Relaxed structures from a DFT study of interstitial B in In4AsP3 (P-43m)

They can include metastable forms and reference structures, such as a clean host or a free molecule. Learned potentials proposed many of the starting structures, and made any amorphous part.

A periodic cell (As6BIn24P18, charge +3), relaxed in r2SCAN+rVV10:
49
Lattice="-5.9341 -5.9341 5.9341 -5.9341 5.9341 5.9341 -5.9341 0 -11.8683" pbc="T T T"
P -8.901 -0.046 -8.883
In -7.51 1.559 -7.48
As -5.83 0.167 -6.061
As -11.859 -0.006 -5.874
P -8.907 2.985 -5.92
P -8.684 -3.174 -5.633
In -10.678 -4.484 -4.48
In -7.362 -1.201 -4.516
In -10.351 1.535 -4.422
P -11.92 -2.937 -2.977
P -8.889 0.048 -2.978
P -3.002 -0.035 -3.016
P -11.871 2.995 -2.997
P -14.818 0.019 -2.941
In -10.236 -1.614 -1.614
In -13.26 1.427 -1.517
In -7.429 1.527 -1.525
In -4.334 -1.436 -1.4
In -10.426 4.348 -1.444
In -7.389 -4.475 -1.227
As -11.718 -0.108 -0.13
As -5.977 -0.027 -0.018
P -8.864 2.986 -0.011
P -8.873 -2.943 0.061
In -13.264 -1.513 1.397
In -10.323 1.425 1.412
In -1.556 -1.531 1.488
In -4.433 1.461 1.488
In -7.415 4.391 1.545
In -10.356 -4.363 1.552
In -7.425 -1.49 1.568
B -13.766 1.89 1.862
P -14.605 0.322 2.714
P -12.2 2.74 2.703
P -5.942 -3.014 3.003
P -11.874 -2.932 2.984
P -8.896 0.019 2.983
P -5.908 2.922 2.961
In -7.497 -4.458 4.424
In -10.318 -1.527 4.42
In -4.52 -1.46 4.402
In -7.395 1.481 4.418
As -6.01 5.82 5.832
P -8.904 -2.998 5.942
P -8.912 2.892 5.921
As -11.782 -0.087 6.015
In -7.489 -1.496 7.436
In -10.352 1.501 7.487
In -10.323 -1.541 10.317

A periodic cell (As6BIn24P18, charge +1), relaxed in r2SCAN+rVV10:
49
Lattice="-5.9341 -5.9341 5.9341 -5.9341 5.9341 5.9341 -5.9341 0 -11.8683" pbc="T T T"
In -7.383 -1.322 -10.394
In -7.404 1.556 -7.622
As -6.045 -0.017 -5.982
P -8.9 2.996 -6.019
As -11.78 -5.539 -5.854
P -9.319 -3.006 -5.866
B -10.743 -3.972 -4.839
In -7.632 -1.539 -4.48
In -4.4 1.388 -4.482
In -10.402 1.558 -4.461
P -11.78 -3.034 -3.372
P -5.994 -2.951 -3.046
P -14.825 0.047 -2.975
P -2.944 -0.035 -2.998
P -8.943 0.06 -3.002
P -5.824 2.84 -2.981
P -11.945 3.008 -2.965
In -10.426 -1.538 -1.697
In -4.477 -1.469 -1.55
In -7.452 1.509 -1.518
In -16.316 -1.326 -1.448
In -13.523 1.578 -1.444
In -7.281 -4.332 -1.348
In -10.449 4.247 -1.328
P -9.006 -2.965 -0.076
As -11.908 -0.012 -0.087
As -5.968 0.015 -0.001
P -8.896 2.854 0.113
In -13.19 -1.714 1.41
In -7.534 -1.485 1.44
In -10.398 1.403 1.546
In -4.481 1.553 1.524
In -7.404 4.423 1.497
In -15.42 0.641 2.288
P -6.004 -2.917 2.892
P -3.018 0.031 2.94
P -8.911 -0.008 3.007
P -5.912 3.056 3.029
P -14.118 -0.733 3.685
In -7.51 -4.356 4.358
In -10.39 -1.507 4.422
In -4.555 -1.423 4.357
In -7.485 1.601 4.407
P -8.963 -2.961 5.921
As -5.996 0.089 5.897
P -8.873 3.106 5.92
As -11.744 0.04 6.033
In -7.506 -1.446 7.352
In -10.275 1.627 7.477

A periodic cell (As6BIn24P18, charge -1), relaxed in r2SCAN+rVV10:
49
Lattice="-5.9341 -5.9341 5.9341 -5.9341 5.9341 5.9341 -5.9341 0 -11.8683" pbc="T T T"
In -7.31 1.428 -7.318
P -8.724 -2.751 -6.456
As -11.781 -0.045 -5.966
P -8.819 3.032 -5.945
As -6.309 -0.261 -5.6
In -10.315 -4.407 -5.437
In -10.252 1.505 -4.496
In -4.665 1.485 -4.524
In -13.31 4.452 -4.454
In -13.079 -1.759 -4.421
In -8.248 -2.316 -3.902
B -9.875 -3.99 -3.308
P -14.621 -0.134 -3.095
P -3.08 0.017 -3.075
P -11.706 3.046 -3.066
P -9.003 -0.026 -2.889
P -11.533 -3.155 -2.757
P -5.972 -3.023 -2.847
In -13.215 1.518 -1.73
In -4.449 -1.489 -1.524
In -7.489 1.529 -1.546
In -7.36 -4.459 -1.252
In -10.483 -1.363 -1.266
In -10.538 4.547 -1.299
As -5.966 0.017 -0.044
P -8.944 2.979 -0.004
P -8.972 -2.953 0.091
As -12.039 0.142 0.154
In -4.385 1.545 1.339
In -7.457 -1.5 1.498
In -7.482 4.377 1.547
In -10.384 1.572 1.568
In -13.633 -1.289 1.695
P -5.867 -2.975 2.842
P -2.855 0.166 2.82
P -5.907 2.878 2.896
P -11.971 -2.865 2.951
P -8.886 0.028 2.964
P -15.058 0.284 3.281
In -4.406 -1.329 4.136
In -7.491 -4.418 4.204
In -10.342 -1.503 4.387
In -7.4 1.48 4.449
As -6.045 5.754 5.551
P -8.791 -2.956 5.831
P -8.86 2.992 5.906
As -11.782 -0.112 6.056
In -10.216 1.442 7.415
In -10.237 -1.618 10.178

A periodic cell (As6BIn24P18, atomic moments summing to 0.5 μB), relaxed in r2SCAN+rVV10:
49
Lattice="-5.9341 -5.9341 5.9341 -5.9341 5.9341 5.9341 -5.9341 0 -11.8683" pbc="T T T"
In -7.366 -1.334 -10.39
In -7.385 1.526 -7.628
As -6.045 -0.024 -5.967
P -8.884 2.946 -6.033
As -11.806 -5.52 -5.853
P -9.345 -2.974 -5.865
B -10.727 -3.98 -4.788
In -7.627 -1.542 -4.479
In -4.421 1.404 -4.468
In -10.406 1.553 -4.462
P -11.746 -3.061 -3.346
P -6.019 -2.97 -3.03
P -2.959 -0.036 -2.991
P -14.823 0.056 -2.955
P -8.928 0.064 -3.006
P -5.846 2.854 -2.972
P -11.946 2.996 -2.947
In -10.392 -1.548 -1.701
In -4.491 -1.481 -1.546
In -7.471 1.531 -1.498
In -7.355 -4.356 -1.357
In -16.299 -1.318 -1.404
In -13.528 1.564 -1.388
In -10.44 4.302 -1.363
As -11.861 -0.035 -0.095
P -9.003 -2.954 -0.048
As -5.97 0.026 0.002
P -8.926 2.869 0.121
In -13.215 -1.695 1.407
In -7.533 -1.475 1.454
In -10.403 1.407 1.547
In -4.481 1.573 1.524
In -7.41 4.428 1.493
In -15.193 0.438 1.8
P -6.006 -2.901 2.91
P -3.015 0.033 2.918
P -8.923 -0.01 3.017
P -5.913 3.07 3.043
P -14.186 -0.669 3.736
In -7.527 -4.345 4.366
In -10.414 -1.494 4.44
In -4.553 -1.394 4.364
In -7.493 1.605 4.403
P -8.961 -2.933 5.933
As -6.024 0.088 5.909
P -8.873 3.107 5.926
As -11.757 0.066 6.045
In -7.478 -1.467 7.411
In -10.281 1.63 7.492

A periodic cell (As6BIn24P18, charge +2, atomic moments summing to 0.5 μB), relaxed in r2SCAN+rVV10:
49
Lattice="-5.9341 -5.9341 5.9341 -5.9341 5.9341 5.9341 -5.9341 0 -11.8683" pbc="T T T"
P -8.92 -0.061 -8.865
In -7.501 1.537 -7.477
In -10.363 -1.543 -7.346
As -5.826 0.14 -6.058
As -11.865 -0.003 -5.889
P -8.907 2.974 -5.927
P -8.673 -3.18 -5.649
In -10.643 -4.486 -4.489
In -7.358 -1.218 -4.514
In -10.375 1.537 -4.419
P -11.913 -2.949 -2.981
P -3.03 -0.059 -2.982
P -8.889 0.05 -2.98
P -11.855 3.029 -2.992
P -14.811 0.026 -2.941
In -10.24 -1.609 -1.607
In -10.301 4.5 -1.586
In -4.509 -1.547 -1.524
In -13.243 1.453 -1.529
In -7.442 1.533 -1.498
In -7.385 -4.482 -1.235
As -11.728 -0.1 -0.123
As -5.975 -0.024 -0.015
P -8.893 3.021 -0.038
P -8.863 -2.944 0.065
In -13.263 -1.534 1.396
In -10.316 1.445 1.402
In -10.348 -4.386 1.547
In -1.578 -1.53 1.482
In -4.438 1.448 1.505
In -7.411 -1.479 1.586
In -7.444 4.391 1.551
B -13.727 1.88 1.86
P -14.586 0.29 2.715
P -12.15 2.757 2.736
P -11.872 -2.952 2.983
P -5.928 -2.991 3.033
P -8.907 0.022 2.987
P -5.919 2.926 2.967
In -7.507 -4.46 4.417
In -10.335 -1.527 4.425
In -7.421 1.498 4.439
As -6.014 5.825 5.836
P -8.959 2.933 5.897
P -8.914 -3.001 5.951
As -11.787 -0.085 6.036
In -7.484 -1.49 7.433
In -10.35 1.523 7.494
In -10.324 -1.536 10.319

A periodic cell (As6BIn24P18, charge +3), relaxed in r2SCAN+rVV10:
49
Lattice="-5.9341 -5.9341 5.9341 -5.9341 5.9341 5.9341 -5.9341 0 -11.8683" pbc="T T T"
In -7.464 1.481 -7.511
P -9.001 2.882 -6.059
P -8.851 -2.94 -5.958
As -5.957 0.07 -5.929
As -11.831 5.861 -5.932
In -10.483 -4.264 -4.599
In -13.318 -1.507 -4.442
In -7.449 -1.45 -4.43
In -10.417 1.506 -4.444
P -5.961 -2.894 -2.965
P -8.905 0.061 -2.999
P -2.96 0.055 -2.952
P -11.869 3.012 -2.993
P -11.835 -2.962 -2.93
In -13.4 1.544 -1.596
In -4.435 -1.459 -1.527
In -10.367 -1.412 -1.547
In -7.51 -4.134 -1.436
In -7.571 1.529 -1.412
In -10.406 4.361 -1.402
As -11.919 0.044 -0.069
As -5.933 0.048 -0.043
P -8.987 -2.801 0.087
P -9.048 2.881 0.127
In -13.457 -1.562 1.19
In -10.307 -4.43 1.473
In -1.552 -1.516 1.495
In -7.375 -1.439 1.517
In -4.463 1.503 1.518
In -7.555 4.386 1.499
In -10.496 1.423 1.609
P -5.921 -3.002 2.908
P -2.99 -0.016 2.933
P -5.958 3.011 2.91
P -8.857 0.039 2.961
P -12.07 -2.647 3.176
P -14.473 -0.26 3.235
B -12.883 -1.074 3.997
In -7.362 -4.445 4.425
In -4.424 -1.521 4.394
In -7.403 1.55 4.404
In -10.028 -1.544 4.484
As -12.017 -0.145 5.689
As -5.938 -0.01 5.886
P -8.912 2.982 5.861
P -8.803 -3.066 6.007
In -10.309 1.535 7.382
P -8.903 -0.008 8.822
In -10.36 -1.495 10.268

A periodic cell (As6BIn24P18, charge +3), relaxed in r2SCAN+rVV10:
49
Lattice="-5.9341 -5.9341 5.9341 -5.9341 5.9341 5.9341 -5.9341 0 -11.8683" pbc="T T T"
P -8.982 -0.107 -8.802
In -7.381 1.37 -7.515
In -10.505 4.493 -7.284
P -8.831 2.94 -6.081
As -6.005 -0.091 -5.871
As -11.728 -5.591 -5.597
P -9.428 -3.103 -5.451
In -10.224 1.45 -4.57
In -13.361 -1.647 -4.432
In -7.543 -1.622 -4.359
In -4.415 1.419 -4.392
B -10.567 -4.275 -4.23
P -11.659 3.136 -3.227
P -11.776 -3.197 -3.101
P -5.939 -2.967 -2.951
P -14.842 -0.039 -2.953
P -8.909 0.007 -2.939
P -2.945 -0.016 -2.878
P -5.866 2.918 -2.864
In -12.801 1.257 -2.225
In -7.524 -4.418 -1.606
In -10.306 -1.691 -1.634
In -10.348 4.556 -1.562
In -4.471 -1.482 -1.465
In -7.463 1.491 -1.445
As -11.778 -0.015 -0.091
P -8.897 3.068 -0.063
P -8.936 -3.021 0.014
As -5.96 0.017 0.07
In -14.492 0.526 0.098
In -13.181 -1.825 1.419
In -7.481 -1.524 1.506
In -1.551 -1.395 1.467
In -10.321 1.619 1.498
In -7.447 4.481 1.521
In -4.456 1.505 1.623
P -15.211 0.381 2.708
P -8.917 0.029 2.938
P -5.996 -3.006 2.965
P -5.961 3.042 3.043
In -7.485 1.527 4.437
In -7.43 -4.411 4.508
In -4.568 -1.624 4.507
In -10.338 -1.43 4.477
As -11.927 0.04 5.897
P -8.897 3.011 5.943
P -8.968 -2.995 5.973
As -6.004 -0.002 5.967
In -10.39 1.554 7.415

A periodic cell (As6BIn24P18, charge +2, atomic moments summing to 0.5 μB), relaxed in r2SCAN+rVV10:
49
Lattice="-5.9341 -5.9341 5.9341 -5.9341 5.9341 5.9341 -5.9341 0 -11.8683" pbc="T T T"
As -5.943 -0.02 -11.752
In -7.436 1.493 -7.477
P -8.918 -3.011 -5.993
As -5.909 -0.066 -6.025
P -8.872 2.877 -5.897
In -7.456 -1.537 -4.54
In -10.315 -4.429 -4.405
In -13.366 -1.532 -4.402
In -10.398 1.454 -4.443
P -8.928 -0.101 -3.056
P -5.811 2.827 -3.051
P -11.967 2.914 -3.064
P -11.853 -2.994 -2.971
P -14.846 -0.086 -2.92
P -2.749 -0.232 -2.822
In -7.416 1.387 -1.7
In -10.45 4.399 -1.714
In -10.354 -1.55 -1.508
In -13.376 1.463 -1.522
In -4.499 -1.627 -1.404
In -16.225 -1.475 -1.312
P -9.058 2.772 -0.311
P -8.831 -3.019 -0.052
As -11.859 -0.041 -0.023
As -5.972 0.012 -0.023
In -7.533 4.393 0.671
In -10.251 -4.564 1.373
In -13.298 -1.597 1.475
In -7.425 -1.549 1.477
In -1.629 -1.5 1.518
In -10.367 1.471 1.476
In -4.512 1.567 1.467
P -14.775 -0.061 2.905
P -8.857 0.006 2.897
P -11.837 3.005 2.866
P -5.977 -3.006 2.978
P -3.068 0.057 2.961
B -7.393 4.401 3
P -6.087 3.131 3.142
In -10.286 -1.57 4.29
In -13.351 1.539 4.277
In -4.447 -1.535 4.402
In -7.553 1.445 4.541
In -7.37 -4.397 4.575
As -11.737 0.068 5.726
P -8.934 -2.942 5.949
As -5.953 -0.049 5.915
P -8.999 2.885 6.033
In -10.41 1.402 7.562

A periodic cell (As6BIn24P18, charge +2, atomic moments summing to 0.5 μB), relaxed in r2SCAN+rVV10:
49
Lattice="-5.9341 -5.9341 5.9341 -5.9341 5.9341 5.9341 -5.9341 0 -11.8683" pbc="T T T"
In -10.258 -1.519 -7.483
In -7.455 1.491 -7.431
As -11.736 0.1 -6.053
P -8.85 -3.036 -6.008
P -8.888 3.005 -5.982
As -11.883 -5.903 -5.903
As -5.941 -0.006 -5.932
In -10.237 -4.505 -4.454
In -12.719 -1.552 -4.419
In -7.424 -1.54 -4.449
In -10.277 1.547 -4.431
P -5.949 -2.971 -2.952
P -8.889 -0.021 -2.991
P -5.992 2.92 -2.978
P -11.848 2.971 -3.028
P -11.675 -3.114 -2.859
P -3.009 0.07 -2.863
In -13.258 1.469 -1.565
In -7.484 -4.402 -1.513
In -10.267 -1.504 -1.458
In -4.469 -1.502 -1.482
In -7.499 1.512 -1.487
In -10.381 4.425 -1.504
As -11.853 -0.043 -0.014
As -5.993 -0.004 0.007
P -8.943 2.978 0.022
P -8.891 -2.986 0.052
In -10.38 -4.436 1.522
In -13.371 -1.518 1.497
In -7.487 -1.489 1.539
In -10.4 1.518 1.506
In -4.613 1.452 1.634
In -7.543 4.453 1.577
P -2.946 0.029 2.926
P -5.98 -2.898 3.037
P -14.799 -0.048 2.983
P -8.993 -0.029 2.983
P -6.109 2.926 3.039
In -10.568 -1.438 4.375
In -7.439 -4.354 4.508
In -7.613 1.462 4.484
In -4.584 4.335 4.468
As -12.001 0.005 5.968
P -8.977 2.969 5.992
P -9.115 -2.764 6.148
B -9.174 -1.441 7.416
In -10.55 1.573 7.413
In -7.456 4.419 7.424
P -9.049 -0.169 8.726

A periodic cell (As6BIn24P18, atomic moments summing to 0.5 μB), relaxed in r2SCAN+rVV10:
49
Lattice="-5.9341 -5.9341 5.9341 -5.9341 5.9341 5.9341 -5.9341 0 -11.8683" pbc="T T T"
P -8.96 -0.098 -8.814
In -7.471 1.53 -7.497
In -10.391 -1.594 -7.372
As -5.961 0.011 -6.001
P -8.93 2.984 -5.993
P -8.911 -2.981 -5.876
In -10.375 1.534 -4.47
In -10.432 -4.422 -4.437
In -7.448 -1.464 -4.446
In -13.227 -1.277 -4.153
P -3.017 -0.056 -3.12
P -5.95 -2.941 -3.003
P -8.901 0.039 -3
P -11.891 2.997 -3.023
P -11.756 -2.913 -2.852
In -7.441 -4.422 -1.555
In -4.417 -1.501 -1.563
In -7.431 1.568 -1.597
In -10.378 4.444 -1.561
In -13.385 1.59 -1.508
In -10.261 -1.455 -1.444
As -5.906 0.059 -0.086
P -8.912 2.978 -0.086
P -8.837 -2.951 0.005
As -11.876 0.044 -0.04
In -10.398 -4.403 1.419
In -13.42 -1.457 1.427
In -10.38 1.565 1.449
In -7.439 4.432 1.384
In -7.393 -1.444 1.462
In -1.531 -1.447 1.472
In -4.553 1.414 1.663
P -11.911 -2.922 2.836
P -5.915 -2.938 2.903
P -14.862 0.02 2.927
P -8.901 0.057 2.869
P -5.991 3.02 2.957
In -7.542 -4.404 4.186
In -10.347 -1.513 4.27
In -7.489 1.531 4.392
In -4.478 4.459 4.437
B -9.014 -2.95 5.337
As -6.019 -5.86 5.838
As -11.832 -0.011 5.835
As -5.968 0.017 5.903
P -8.909 3 5.901
P -8.265 -3.476 6.868
In -10.379 1.528 7.369
P -8.97 0.101 8.954

A periodic cell (As6BIn24P18, atomic moments summing to 0.5 μB), relaxed in r2SCAN+rVV10:
49
Lattice="-5.9341 -5.9341 5.9341 -5.9341 5.9341 5.9341 -5.9341 0 -11.8683" pbc="T T T"
P -8.947 -0.07 -8.812
In -7.474 1.451 -7.392
P -8.922 -2.989 -5.889
As -5.957 -0.052 -5.904
P -8.944 2.936 -5.922
As -11.938 -0.087 -5.832
In -10.374 -4.434 -4.396
In -7.476 -1.524 -4.381
In -10.404 1.473 -4.423
In -13.434 -1.596 -4.193
P -3.011 -0.103 -3.028
P -11.9 2.945 -2.959
P -6.001 2.891 -3.027
P -11.835 -3.034 -2.855
P -5.959 -2.988 -2.95
P -14.882 0.007 -2.882
P -8.932 -0.015 -2.945
In -7.444 -4.468 -1.488
In -10.35 -1.52 -1.452
In -4.456 -1.541 -1.482
In -13.395 1.509 -1.468
In -7.452 1.454 -1.486
In -10.398 4.426 -1.531
P -8.915 2.974 -0.064
P -8.886 -3.001 0.023
As -11.886 -0.01 0.017
As -5.911 0 0.036
As -0.053 -0.005 0.053
In -10.389 1.579 1.443
In -10.367 -4.462 1.481
In -13.421 -1.524 1.488
In -7.425 -1.528 1.517
In -7.439 4.332 1.492
In -1.564 -1.53 1.552
In -4.408 1.499 1.613
P -8.928 0.084 2.845
P -5.827 -3.033 2.858
P -14.848 -0.022 2.973
P -5.978 2.923 3.027
In -7.328 -4.62 4.197
In -10.508 -1.425 4.187
In -4.49 -1.565 4.486
In -7.449 1.427 4.452
In -4.489 4.407 4.474
P -8.278 -2.381 4.972
As -11.857 -0.068 5.936
P -8.873 2.95 5.905
B -8.972 -3.049 6.476
In -10.277 1.459 7.368

A periodic cell (As6BIn24P18, charge -1), relaxed in r2SCAN+rVV10:
49
Lattice="-5.9341 -5.9341 5.9341 -5.9341 5.9341 5.9341 -5.9341 0 -11.8683" pbc="T T T"
In -7.435 -1.282 -10.015
In -7.459 1.611 -7.417
In -10.446 4.319 -7.347
P -8.936 -2.959 -6
As -5.951 0.025 -5.978
P -8.936 2.951 -5.851
In -10.391 -4.417 -4.483
In -7.473 -1.493 -4.488
In -10.471 1.497 -4.426
P -5.925 -2.917 -3.064
P -11.902 -2.946 -3.029
P -8.938 -0.007 -3.011
P -2.982 0.012 -3.028
P -5.961 2.968 -3.007
P -11.754 3.032 -2.842
In -7.405 -4.392 -1.622
In -10.383 -1.516 -1.557
In -13.434 1.522 -1.614
In -7.458 1.491 -1.553
In -4.321 -1.599 -1.509
In -10.254 4.467 -1.444
P -8.918 -3.018 -0.11
As -11.913 0.007 -0.089
As -5.907 -0.028 -0.102
As -0.092 -0.026 0.033
P -8.828 2.982 0.015
In -7.438 -1.563 1.347
In -10.404 1.51 1.411
In -4.469 1.538 1.424
In -10.377 -4.416 1.466
In -13.382 -1.472 1.481
In -7.377 4.496 1.477
P -8.97 -0.145 2.728
P -14.837 0.03 2.927
P -5.929 2.966 2.896
P -6.011 -2.93 2.967
P -3.095 0.17 3.083
In -7.634 1.489 4.101
In -7.486 -4.436 4.403
In -10.357 -1.512 4.356
In -4.525 -1.459 4.465
B -8.9 2.831 5.379
As -6.078 0.091 5.844
P -8.914 -2.945 5.888
As -11.821 0.065 5.857
P -8.192 2.432 7.022
In -7.498 -1.442 7.417
In -10.449 1.484 7.569
P -9.018 -0.126 8.998

A periodic cell (As6BIn24P18, charge -1, atomic moments summing to 1 μB), relaxed in r2SCAN+rVV10:
49
Lattice="-5.9341 -5.9341 5.9341 -5.9341 5.9341 5.9341 -5.9341 0 -11.8683" pbc="T T T"
In -7.194 -1.216 -10.097
In -7.47 1.583 -7.442
P -8.895 -2.946 -5.998
As -5.942 0.04 -5.97
P -8.94 2.973 -5.902
In -10.367 -4.372 -4.481
In -7.47 -1.463 -4.481
In -10.486 1.537 -4.455
P -11.907 -2.936 -3.022
P -5.963 -2.922 -3.045
P -8.968 0.007 -3.022
P -3.013 -0.009 -2.97
P -5.987 2.956 -3.007
P -11.695 3.063 -2.791
In -13.442 1.55 -1.664
In -7.447 -4.391 -1.595
In -4.345 -1.669 -1.479
In -10.389 -1.51 -1.538
In -7.471 1.471 -1.549
In -10.201 4.475 -1.371
P -8.923 -2.984 -0.053
As -11.957 0.008 -0.106
As -5.911 -0.038 -0.091
P -8.842 2.917 0.068
In -7.451 -1.504 1.419
In -10.462 1.488 1.435
In -10.378 -4.42 1.494
In -13.4 -1.475 1.483
In -4.487 1.521 1.453
In -7.443 4.43 1.555
P -9.006 -0.084 2.834
P -5.959 -2.966 2.889
P -14.858 0.036 2.93
P -3.024 0.086 2.999
P -5.973 2.932 2.977
In -7.662 1.515 4.293
In -7.481 -4.393 4.365
In -10.403 -1.542 4.383
In -4.466 -1.523 4.394
In -4.441 4.381 4.417
B -9.173 2.72 5.63
As -11.973 -0.063 5.843
As -6.006 0.027 5.816
As -5.921 -5.868 5.864
P -8.928 -2.956 5.906
P -7.919 2.459 6.956
In -10.471 1.532 7.247
In -7.485 -1.441 7.4
P -9.036 -0.008 8.844

A periodic cell (As6BIn24P18, charge +2, atomic moments summing to 0.5 μB), relaxed in r2SCAN+rVV10:
49
Lattice="-5.9341 -5.9341 5.9341 -5.9341 5.9341 5.9341 -5.9341 0 -11.8683" pbc="T T T"
In -7.433 1.478 -7.518
P -8.997 2.88 -6.079
P -8.851 -2.955 -5.956
As -5.926 0.089 -5.91
In -7.437 -1.452 -4.461
In -10.4 1.496 -4.452
In -10.262 -4.42 -4.438
In -13.305 -1.526 -4.439
P -11.8 -3.001 -2.973
P -5.959 -2.892 -2.963
P -8.903 0.038 -3.001
P -2.969 0.081 -2.97
P -11.856 3.01 -3.005
In -10.381 -1.439 -1.552
In -13.405 1.553 -1.613
In -4.41 -1.451 -1.538
In -7.515 -4.126 -1.423
In -7.57 1.516 -1.419
In -10.402 4.381 -1.41
As -11.926 0.041 -0.076
As -17.72 -0.017 0.025
As -5.93 0.038 -0.041
P -9.004 -2.812 0.096
P -9.046 2.886 0.115
In -13.462 -1.571 1.192
In -1.517 -1.499 1.469
In -7.387 -1.446 1.516
In -4.452 1.496 1.522
In -7.563 4.399 1.5
In -10.414 -4.31 1.584
In -10.493 1.423 1.605
P -5.914 -3.003 2.9
P -2.975 -0.027 2.935
P -5.96 3.01 2.908
P -8.868 0.026 2.973
P -12.117 -2.641 3.195
P -14.553 -0.192 3.168
B -12.968 -1.045 3.984
In -7.351 -4.444 4.429
In -4.416 -1.542 4.396
In -7.404 1.548 4.405
In -10.083 -1.542 4.504
As -12.043 -0.142 5.693
As -5.931 -0.019 5.88
P -8.9 2.99 5.864
P -8.807 -3.065 6
In -10.352 1.507 7.325
P -8.908 -0.003 8.803
In -10.375 -1.476 10.271

A periodic cell (As12BIn48P36, charge +3), relaxed in r2SCAN+rVV10:
97
Lattice="5.9341 11.8683 5.9341 5.9341 5.9341 -11.8683 -5.9341 11.8683 -5.9341" pbc="T T T"
In 1.472 19.299 -16.268
P 2.952 17.805 -14.828
In 4.405 13.375 -13.382
In 1.498 16.269 -13.385
In 4.32 19.278 -13.273
In 4.414 25.542 -13.317
As 5.92 5.945 -11.862
P 2.976 8.927 -11.852
As 5.921 11.822 -11.864
As -0.002 11.869 -11.862
P 2.959 14.824 -11.869
As -0.025 17.766 -11.884
P 2.875 20.677 -11.742
In 7.235 13.594 -10.544
In 1.492 13.378 -10.361
In -1.523 16.279 -10.371
In 4.399 16.308 -10.378
In 4.4 10.368 -10.308
In 1.416 19.215 -10.28
In 7.41 19.304 -10.322
In 4.359 22.16 -10.319
P 2.971 5.97 -8.87
P 5.938 8.918 -8.882
P 0.022 8.951 -8.885
P 2.95 11.897 -8.881
P -0.002 14.842 -8.906
P 2.974 17.783 -8.873
P 8.908 17.831 -8.883
P 5.928 20.778 -8.882
P 2.97 23.732 -8.893
P 8.882 23.708 -8.918
P 5.908 26.67 -8.932
P 5.919 14.88 -8.843
In -1.506 13.373 -7.489
In 1.503 16.282 -7.457
In 4.426 7.465 -7.41
In 1.513 10.397 -7.406
In 4.409 13.373 -7.426
In 7.441 16.371 -7.419
In 4.41 19.318 -7.426
In 10.363 19.34 -7.42
In 1.517 22.21 -7.434
In 7.43 22.23 -7.417
In 4.423 25.228 -7.425
In 7.416 10.272 -7.33
P -3.042 14.764 -6
As 0.028 17.844 -5.98
As 0.009 5.941 -5.931
P 2.963 8.927 -5.915
As -0.054 11.895 -5.894
As 5.94 11.893 -5.932
P 2.98 14.886 -5.907
As 5.946 17.861 -5.916
P 2.958 20.759 -5.917
P 8.829 14.916 -5.849
In -1.543 16.265 -4.704
In 1.638 13.28 -4.519
In 1.511 7.448 -4.432
In -1.528 10.344 -4.389
In 4.435 10.37 -4.43
In 7.427 13.362 -4.385
In 4.493 16.318 -4.422
In 10.358 16.349 -4.39
In 1.493 19.317 -4.409
In 7.462 19.348 -4.397
In 4.429 22.224 -4.434
P 0.006 2.958 -2.965
P 2.966 5.937 -2.981
P -0.003 8.885 -2.961
P 3.038 17.858 -2.996
P 0.027 20.84 -2.984
P 2.979 23.736 -2.985
P 5.91 8.913 -2.946
P 2.981 11.881 -2.916
P 5.95 14.853 -2.947
P -0.2 15.15 -2.724
P -2.581 17.547 -2.677
B -1.018 16.712 -1.899
In 1.507 4.434 -1.554
In 4.401 7.446 -1.533
In 1.478 10.365 -1.514
In 4.486 13.378 -1.49
In 1.828 16.3 -1.462
In 7.462 16.312 -1.492
In 4.489 19.343 -1.505
In 1.52 22.289 -1.501
As -0.138 17.655 -0.216
P 2.998 8.935 0.005
As 0.004 11.877 0.005
As 5.965 11.864 0
P 8.899 14.828 -0.006
P 2.965 20.773 -0.033
P 3.035 14.768 0.081
In 4.429 10.427 1.516
In 7.453 13.38 1.505
In 4.474 16.305 1.525
In 1.567 19.357 1.525
